Relaxed structures: I41/amd TiO2(112) on Fdd2 Ag2O3(010)

2 cells of TiO2(112) on 3 of Ag2O3(010), with [3-1-1] along [103]; the film is strained by −0.5% and −2.1% in the plane and +1.8% along its normal. The learned potential PET-MAD placed the film on the substrate, for up to three pairs of terminations. DFT then relaxed up to 6 Å on each side of the interface, with the rest of the substrate held and the rest of the film rigid, and the same atoms of each slab alone.

The interface (42 Ag, 127 O and 32 Ti atoms), relaxed in r2SCAN+rVV10:
201
Lattice="-5.4313 -5.2388 0 5.4313 -5.2388 0 0 0 56" pbc="T T F"
O -1.008 -7.849 7.523
O 2.613 -7.849 7.523
O 0.802 -2.61 7.523
Ag -2.392 -6.54 7.994
Ag 1.229 -6.54 7.994
Ag -0.582 -1.301 7.994
O -3.829 -5.215 8.269
O -0.208 -5.215 8.269
O 3.413 -5.215 8.269
Ag -0.824 -9.043 9.085
Ag -2.635 -3.804 9.085
Ag 0.986 -3.804 9.085
O 0.573 -7.695 9.67
O -1.238 -2.456 9.67
O 2.383 -2.456 9.67
O -2.232 -5.063 10.679
O 1.389 -5.063 10.679
O 5.01 -5.063 10.679
Ag -3.621 -6.485 11.165
Ag 0 -6.485 11.165
Ag 3.621 -6.485 11.165
O -1.263 -7.86 11.79
O 2.358 -7.86 11.79
O 0.548 -2.621 11.79
Ag -0.022 -9.259 12.375
Ag -1.832 -4.02 12.375
Ag 1.789 -4.02 12.375
O -4.035 -5.419 12.833
O -0.414 -5.419 12.833
O 3.207 -5.419 12.833
O 0.492 -8.039 13.932
O -1.319 -2.8 13.932
O 2.302 -2.8 13.932
Ag -0.901 -6.622 14.393
Ag 2.72 -6.622 14.393
Ag 0.909 -1.383 14.393
O -2.153 -5.239 14.995
O 1.468 -5.239 14.995
O 5.089 -5.239 14.995
Ag 0.909 -9.094 15.597
Ag -0.901 -3.855 15.597
Ag 2.72 -3.855 15.597
O -1.319 -7.678 16.058
O 2.302 -7.678 16.058
O 0.492 -2.439 16.058
O -4.035 -5.058 17.157
O -0.414 -5.058 17.157
O 3.207 -5.058 17.157
Ag -1.806 -6.475 17.618
Ag 1.815 -6.475 17.618
Ag 0.004 -1.236 17.618
O 0.562 -7.858 18.22
O -1.248 -2.619 18.22
O 2.373 -2.619 18.22
Ag -3.617 -4.003 18.822
Ag 0.004 -4.003 18.822
Ag 3.625 -4.003 18.822
O -2.224 -5.419 19.283
O 1.397 -5.419 19.283
O 5.018 -5.419 19.283
O -1.319 -8.039 20.382
O 2.302 -8.039 20.382
O 0.492 -2.8 20.382
Ag -2.712 -6.622 20.843
Ag 0.909 -6.622 20.843
Ag -0.901 -1.384 20.843
O -3.964 -5.239 21.445
O -0.343 -5.239 21.445
O 3.278 -5.239 21.445
Ag -0.901 -9.094 22.047
Ag -2.712 -3.855 22.047
Ag 0.909 -3.855 22.047
O 0.492 -7.678 22.507
O -1.319 -2.439 22.507
O 2.302 -2.439 22.507
O -2.224 -5.058 23.607
O 1.397 -5.058 23.607
O 5.018 -5.058 23.607
Ag -3.619 -6.478 24.061
Ag 0.004 -6.476 24.06
Ag 3.625 -6.479 24.087
O 0.545 -2.618 24.641
O -1.226 -7.874 24.67
O 2.374 -7.859 24.688
Ag 1.804 -3.991 25.243
Ag 0.04 -9.244 25.264
Ag -1.821 -4.005 25.308
O -4.019 -5.434 25.73
O -0.424 -5.427 25.708
O 3.177 -5.437 25.749
O 2.304 -2.705 26.748
O 0.574 -8.055 26.834
O -1.387 -2.759 26.939
Ag -0.872 -6.664 27.268
Ag 0.92 -1.346 27.324
Ag 2.561 -6.639 27.373
O 1.326 -5.147 27.641
O 5.056 -5.21 27.742
O -2.014 -5.149 27.804
Ag 2.668 -3.872 28.29
Ag -0.73 -3.835 28.478
Ag 0.683 -9.07 28.603
O -1.317 -7.868 28.802
O 0.494 -2.31 29.13
O 1.724 -7.47 29.352
O 2.8 -5.231 29.767
O -2.768 -6.275 29.984
O -0.101 -5.048 30.015
O 0.306 -10.128 30.296
Ti 1.206 -6.302 30.766
Ti 1.103 -1.392 30.758
Ti -1.654 -5.363 31.124
Ti 4.045 -5.06 31.069
O -0.707 -1.308 31.845
O -0.484 -6.443 31.915
O 2.188 -5.416 32.084
O 1.253 -2.78 32.099
O -1.457 -8.872 32.19
O 1.314 -7.937 32.155
O -3.327 -5.465 32.192
O -1.482 -3.787 32.166
Ti -3.13 -3.937 33.196
Ti -0.293 -7.786 33.296
Ti 2.303 -3.896 33.264
Ti -0.416 -2.558 33.265
O 0.585 -9.117 34.238
O -2.106 -7.798 34.23
O 0.6 -3.867 34.226
O -2.084 -2.58 34.242
O -0.053 -6.482 34.639
O -0.063 -1.238 34.603
O 2.659 -5.155 34.7
O -2.766 -5.136 34.747
Ti -1.786 -6.525 35.634
Ti 3.646 -6.525 35.634
Ti -4.5 -5.176 35.636
Ti 0.931 -5.176 35.636
O -3.501 -6.489 36.629
O 1.931 -6.489 36.629
O -0.78 -5.226 36.637
O 4.651 -5.226 36.637
O 1.23 -9.097 37.008
O -1.482 -7.834 37.017
O 1.23 -3.858 37.008
O -1.482 -2.596 37.017
Ti -0.48 -9.145 38.008
Ti 2.237 -7.795 38.011
Ti -0.48 -3.906 38.008
Ti 2.237 -2.556 38.011
O 0.526 -7.845 39.011
O -2.195 -3.869 39.003
O 3.236 -3.869 39.003
O 0.526 -2.606 39.011
O -2.896 -6.478 39.383
O 2.535 -6.478 39.383
O -0.177 -5.215 39.391
O 5.255 -5.215 39.391
Ti 0.826 -6.525 40.382
Ti -1.889 -5.176 40.385
Ti 3.542 -5.176 40.385
Ti 0.826 -1.286 40.382
O -0.89 -6.489 41.377
O -3.6 -5.226 41.385
O 1.831 -5.226 41.385
O -0.89 -1.25 41.377
O 1.129 -7.834 41.765
O -1.591 -3.858 41.757
O 3.841 -3.858 41.757
O 1.129 -2.596 41.765
Ti -0.583 -7.795 42.759
Ti -3.3 -3.906 42.757
Ti 2.131 -3.906 42.757
Ti -0.584 -2.556 42.759
O 0.427 -9.134 43.738
O -2.286 -7.811 43.742
O 0.427 -3.895 43.738
O -2.286 -2.572 43.742
O -0.231 -6.503 44.124
O -2.947 -5.199 44.124
O 2.484 -5.199 44.124
O -0.231 -1.264 44.124
Ti -1.956 -6.45 45.112
Ti 3.476 -6.45 45.112
Ti -4.669 -5.253 45.109
Ti 0.762 -5.253 45.109
O -0.901 -5.207 46.149
O 4.531 -5.207 46.149
O -3.615 -6.495 46.152
O 1.816 -6.495 46.152
O 1.179 -9.17 46.417
O -1.538 -7.771 46.42
O 1.179 -3.932 46.417
O -1.538 -2.533 46.42
Ti -0.687 -8.941 47.436
Ti 2.029 -8.005 47.439
Ti -0.687 -3.702 47.436
Ti 2.029 -2.766 47.439
O 0.516 -7.877 48.423
O -2.198 -3.832 48.423
O 3.233 -3.832 48.423
O 0.516 -2.638 48.423

The strained slab of I41/amd TiO2(112) alone (64 O and 32 Ti atoms), relaxed in r2SCAN+rVV10:
96
Lattice="-5.4313 -5.2388 0 5.4313 -5.2388 0 0 0 32" pbc="T T F"
O -2.878 -6.428 6.772
O 2.554 -6.427 6.771
O -0.161 -5.252 6.772
O 5.27 -5.251 6.772
Ti 1.039 -6.318 7.749
Ti -1.676 -5.363 7.75
Ti 3.755 -5.363 7.75
Ti 1.039 -1.079 7.749
O -0.84 -6.526 8.785
O -3.555 -5.158 8.788
O 1.876 -5.159 8.788
O -0.84 -1.287 8.785
O 1.241 -7.827 9.031
O -1.475 -3.855 9.031
O 3.956 -3.855 9.031
O 1.241 -2.588 9.031
Ti -0.402 -7.847 10.084
Ti -3.118 -3.833 10.081
Ti 2.313 -3.833 10.081
Ti -0.402 -2.608 10.083
O 0.58 -9.107 11.072
O -2.135 -7.815 11.074
O 0.579 -3.869 11.072
O -2.135 -2.576 11.074
O -0.083 -6.498 11.449
O -0.083 -1.259 11.449
O -2.797 -5.181 11.453
O 2.635 -5.18 11.453
Ti -1.79 -6.515 12.438
Ti 3.641 -6.515 12.438
Ti -4.504 -5.165 12.441
Ti 0.927 -5.165 12.441
O -3.505 -6.478 13.433
O 1.926 -6.478 13.433
O -0.784 -5.215 13.441
O 4.647 -5.215 13.441
O 1.225 -9.086 13.813
O -1.487 -7.824 13.821
O 1.225 -3.848 13.813
O -1.487 -2.585 13.821
Ti -0.484 -9.134 14.813
Ti 2.232 -7.784 14.815
Ti -0.484 -3.895 14.813
Ti 2.232 -2.546 14.815
O 0.521 -7.835 15.816
O -2.2 -3.859 15.808
O 3.232 -3.859 15.808
O 0.521 -2.596 15.816
O -2.901 -6.467 16.187
O 2.531 -6.467 16.187
O -0.181 -5.205 16.196
O 5.25 -5.205 16.196
Ti 0.821 -6.515 17.187
Ti -1.893 -5.165 17.189
Ti 3.538 -5.165 17.189
Ti 0.821 -1.276 17.187
O -0.894 -6.478 18.182
O -3.605 -5.215 18.19
O 1.827 -5.215 18.19
O -0.894 -1.239 18.182
O 1.125 -7.824 18.57
O -1.595 -3.848 18.561
O 3.836 -3.848 18.561
O 1.125 -2.585 18.57
Ti -0.588 -7.784 19.563
Ti -3.305 -3.895 19.561
Ti 2.127 -3.895 19.561
Ti -0.588 -2.546 19.563
O 0.423 -9.123 20.543
O -2.291 -7.8 20.547
O 0.423 -3.885 20.543
O -2.291 -2.561 20.547
O -0.235 -6.493 20.928
O -2.951 -5.189 20.929
O 2.48 -5.189 20.929
O -0.235 -1.254 20.928
Ti -1.96 -6.439 21.917
Ti 3.471 -6.439 21.917
Ti -4.673 -5.243 21.914
Ti 0.758 -5.243 21.914
O -3.619 -6.485 22.956
O 1.812 -6.485 22.956
O -0.905 -5.197 22.954
O 4.527 -5.197 22.954
O 1.175 -9.16 23.222
O -1.542 -7.761 23.224
O 1.175 -3.921 23.222
O -1.542 -2.522 23.224
Ti -0.691 -8.93 24.24
Ti 2.024 -7.995 24.244
Ti -0.691 -3.692 24.24
Ti 2.024 -2.756 24.244
O 0.511 -7.867 25.228
O -2.203 -3.821 25.228
O 3.229 -3.821 25.228
O 0.511 -2.628 25.228
